Relaxed crystal structures

Sb2SeCl (R-3m), relaxed in r2SCAN+rVV10:
{"group": "R-3m", "cell": {"a": 4.043, "c": 50.805}, "sites": [["Sb", "6c", 0, 0, 0.0586], ["Sb", "6c", 0, 0, 0.1827], ["Se", "6c", 0, 0, 0.3046], ["Cl", "6c", 0, 0, 0.4251]]}

Sb2SeCl (R-3m), relaxed in r2SCAN+rVV10:
{"group": "R-3m", "cell": {"a": 4.064, "c": 49.417}, "sites": [["Sb", "6c", 0, 0, 0.0611], ["Sb", "6c", 0, 0, 0.183], ["Cl", "6c", 0, 0, 0.3054], ["Se", "6c", 0, 0, 0.4253]]}
